Relaxed crystal structures

PrMnSi (P4/nmm), relaxed in r2SCAN:
{"group": "P4/nmm", "origin": 2, "cell": {"a": 4.154, "c": 7.45}, "sites": [["Pr", "2c", 0.25, 0.25, 0.3323], ["Mn", "2a", 0.75, 0.25, 0], ["Si", "2c", 0.25, 0.25, 0.8011]]}

Hf2MnInBi2 (P4/mmm), relaxed in r2SCAN:
{"group": "P4/mmm", "cell": {"a": 3.217, "c": 14.741}, "sites": [["Mn", "1a", 0, 0, 0], ["Hf", "2h", 0.5, 0.5, 0.1203], ["Bi", "2g", 0, 0, 0.277], ["In", "1d", 0.5, 0.5, 0.5]]}

Hf2MnInPb2 (P4/mmm), relaxed in r2SCAN:
{"group": "P4/mmm", "cell": {"a": 3.146, "c": 14.915}, "sites": [["Mn", "1a", 0, 0, 0], ["Hf", "2h", 0.5, 0.5, 0.1207], ["Pb", "2g", 0, 0, 0.2891], ["In", "1d", 0.5, 0.5, 0.5]]}

Ta3MnIn2 (P4mm), relaxed in r2SCAN:
{"group": "P4mm", "cell": {"a": 3.032, "c": 12.123}, "sites": [["Mn", "1a", 0, 0, 0], ["Ta", "1b", 0.5, 0.5, 0.1205], ["Ta", "1a", 0, 0, 0.2847], ["In", "1b", 0.5, 0.5, 0.4644], ["In", "1a", 0, 0, 0.6923], ["Ta", "1b", 0.5, 0.5, 0.8714]]}

Ba2MnIrSi2 (P-4m2), relaxed in r2SCAN:
{"group": "P-4m2", "cell": {"a": 4.045, "c": 10.335}, "sites": [["Mn", "1a", 0, 0, 0], ["Ir", "1b", 0.5, 0.5, 0], ["Si", "2g", 0, 0.5, 0.8728], ["Ba", "2g", 0, 0.5, 0.2916]]}

Sr2MnIrSi2 (P-4m2), relaxed in r2SCAN:
{"group": "P-4m2", "cell": {"a": 4.02, "c": 9.097}, "sites": [["Mn", "1a", 0, 0, 0], ["Ir", "1b", 0.5, 0.5, 0], ["Si", "2g", 0, 0.5, 0.8532], ["Sr", "2g", 0, 0.5, 0.3055]]}

Ca2MnIrSi2 (P-4m2), relaxed in r2SCAN:
{"group": "P-4m2", "cell": {"a": 4.01, "c": 7.378}, "sites": [["Mn", "1a", 0, 0, 0], ["Ir", "1b", 0.5, 0.5, 0], ["Si", "2g", 0, 0.5, 0.8088], ["Ca", "2g", 0, 0.5, 0.3302]]}

Sr2MnIrGe2 (P-4m2), relaxed in r2SCAN:
{"group": "P-4m2", "cell": {"a": 4.074, "c": 9.056}, "sites": [["Mn", "1a", 0, 0, 0], ["Ir", "1b", 0.5, 0.5, 0], ["Ge", "2g", 0, 0.5, 0.8384], ["Sr", "2g", 0, 0.5, 0.3071]]}

Ca2MnCoSi2 (P-4m2), relaxed in r2SCAN:
{"group": "P-4m2", "cell": {"a": 4.121, "c": 6.853}, "sites": [["Mn", "1a", 0, 0, 0], ["Co", "1b", 0.5, 0.5, 0], ["Si", "2g", 0, 0.5, 0.8107], ["Ca", "2g", 0, 0.5, 0.326]]}

Ca2MnCoSi2 (P-4m2), no spin, relaxed in r2SCAN:
{"group": "P-4m2", "cell": {"a": 4.074, "c": 6.726}, "sites": [["Mn", "1a", 0, 0, 0], ["Co", "1b", 0.5, 0.5, 0], ["Si", "2g", 0, 0.5, 0.841], ["Ca", "2g", 0, 0.5, 0.3168]]}

Sr2MnRhSi2 (P-4m2), relaxed in r2SCAN:
{"group": "P-4m2", "cell": {"a": 4.045, "c": 9.031}, "sites": [["Mn", "1a", 0, 0, 0], ["Rh", "1b", 0.5, 0.5, 0], ["Si", "2g", 0, 0.5, 0.8544], ["Sr", "2g", 0, 0.5, 0.3047]]}

GdMnSi (P4/nmm), relaxed in r2SCAN:
{"group": "P4/nmm", "origin": 2, "cell": {"a": 4.033, "c": 7.279}, "sites": [["Gd", "2c", 0.25, 0.25, 0.3427], ["Mn", "2a", 0.75, 0.25, 0], ["Si", "2c", 0.25, 0.25, 0.7867]]}

Ca2MnIrSi2 (P4/nmm), relaxed in r2SCAN:
{"group": "P4/nmm", "origin": 2, "cell": {"a": 4.138, "c": 14.089}, "sites": [["Mn", "2a", 0.75, 0.25, 0], ["Ir", "2b", 0.75, 0.25, 0.5], ["Ca", "2c", 0.25, 0.25, 0.1698], ["Si", "2c", 0.25, 0.25, 0.4093], ["Ca", "2c", 0.25, 0.25, 0.662], ["Si", "2c", 0.25, 0.25, 0.8937]]}

Ca2MnIrSi2 (P21/m), relaxed in r2SCAN:
{"group": "P2_1/m", "cell": {"a": 7.143, "b": 4.193, "c": 7.759, "beta": 89.46}, "sites": [["Ca", "2e", 0.0035, 0.25, 0.676], ["Ca", "2e", 0.5118, 0.25, 0.8162], ["Mn", "2e", 0.1326, 0.25, 0.0493], ["Ir", "2e", 0.6477, 0.25, 0.4395], ["Si", "2e", 0.7884, 0.25, 0.1317], ["Si", "2e", 0.3115, 0.25, 0.4156]]}
